Relaxed surfaces of BaLaSi2 (Cmcm)

Miller indices refer to the conventional cell with roughly a = 4.7 Å, b = 15.1 Å, c = 6.8 Å. A slab's termination, or an adsorbate's site, needn't be the most stable one. Unless it was free, the lattice is the bulk crystal's, which may come from another functional.

A (010) slab with H added as an adsorbate (4 Ba, 1 H, 4 La and 8 Si atoms), relaxed in RPBE with the first 8 atoms held:
17
Lattice="8.2643 0 0 -2.9898 7.7115 0 0 0 22.4922" pbc="T T F"
Ba 4.044 2.892 6.851
Ba -1.583 6.748 6.851
Si 3.733 0.273 8.876
Si 1.717 1.655 8.876
Si 6.371 4.129 8.876
Si 4.354 5.511 8.876
La 6.858 0.964 9.17
La 1.231 4.82 9.17
La 4.044 2.892 10.847
La -1.584 6.748 10.84
Si 0.936 2.244 11.11
Si -1.112 3.54 11.11
Si 3.522 6.026 11.11
Si 1.575 7.469 11.11
Ba 7.227 0.71 13.199
Ba 0.866 5.07 13.196
H -1.599 6.758 13.256

A (010) slab with H added as an adsorbate (4 Ba, 1 H, 4 La and 8 Si atoms), relaxed in RPBE with the first 8 atoms held:
17
Lattice="8.2643 0 0 -2.9898 7.7115 0 0 0 22.4922" pbc="T T F"
Ba 4.044 2.892 6.851
Ba -1.583 6.748 6.851
Si 3.733 0.273 8.876
Si 1.717 1.655 8.876
Si 6.371 4.129 8.876
Si 4.354 5.511 8.876
La 6.858 0.964 9.17
La 1.231 4.82 9.17
La 4.044 2.892 10.794
La -1.583 6.748 10.794
Si 0.928 2.195 11.085
Si -1.104 3.588 11.085
Si 3.559 6.055 11.139
Si 1.54 7.44 11.139
Ba 6.966 1.123 13.291
Ba 1.122 4.661 13.291
H -0.085 2.89 14.724

A (010) slab with NH added as an adsorbate (4 Ba, 1 H, 4 La, 1 N and 8 Si atoms), relaxed in RPBE with the first 8 atoms held:
18
Lattice="8.2643 0 0 -2.9898 7.7115 0 0 0 22.4922" pbc="T T F"
Ba 4.044 2.892 6.851
Ba -1.583 6.748 6.851
Si 3.733 0.273 8.876
Si 1.717 1.655 8.876
Si 6.371 4.129 8.876
Si 4.354 5.511 8.876
La 6.858 0.964 9.17
La 1.231 4.82 9.17
La 4.043 2.891 10.846
La -1.59 6.738 10.868
Si 0.933 2.25 11.09
Si -1.098 3.533 11.096
Si 3.511 6.036 11.096
Si 1.582 7.469 11.09
N -1.656 6.64 13.269
Ba 7.535 0.549 13.389
Ba 0.599 5.303 13.39
H -2.235 5.796 13.473

A (010) slab with NH added as an adsorbate (4 Ba, 1 H, 4 La, 1 N and 8 Si atoms, net moment 0.4 μB), relaxed in RPBE with the first 8 atoms held:
18
Lattice="8.2643 0 0 -2.9898 7.7115 0 0 0 22.4922" pbc="T T F"
Ba 4.044 2.892 6.851
Ba -1.583 6.748 6.851
Si 3.733 0.273 8.876
Si 1.717 1.655 8.876
Si 6.371 4.129 8.876
Si 4.354 5.511 8.876
La 6.858 0.964 9.17
La 1.231 4.82 9.17
La -1.601 6.74 10.78
La 3.943 2.875 10.895
Si 0.825 2.209 11.043
Si -1.145 3.633 11.139
Si 3.533 6.031 11.116
Si 1.549 7.437 11.112
N 1.892 2.359 12.497
H 2.062 1.489 13.025
Ba 6.882 0.939 13.128
Ba 1.189 4.814 13.184

A (010) slab (4 Ba, 4 La and 8 Si atoms), relaxed in RPBE with the first 8 atoms held:
16
Lattice="8.2643 0 0 -2.9898 7.7115 0 0 0 22.4922" pbc="T T F"
Ba 4.044 2.892 6.851
Ba -1.583 6.748 6.851
Si 3.733 0.273 8.876
Si 1.717 1.655 8.876
Si 6.371 4.129 8.876
Si 4.354 5.511 8.876
La 6.858 0.964 9.17
La 1.231 4.82 9.17
La 4.044 2.892 10.816
La -1.583 6.748 10.817
Si 0.92 2.199 11.118
Si -1.097 3.584 11.118
Si 3.559 6.057 11.118
Si 1.539 7.438 11.118
Ba 6.855 0.965 13.142
Ba 1.232 4.818 13.142
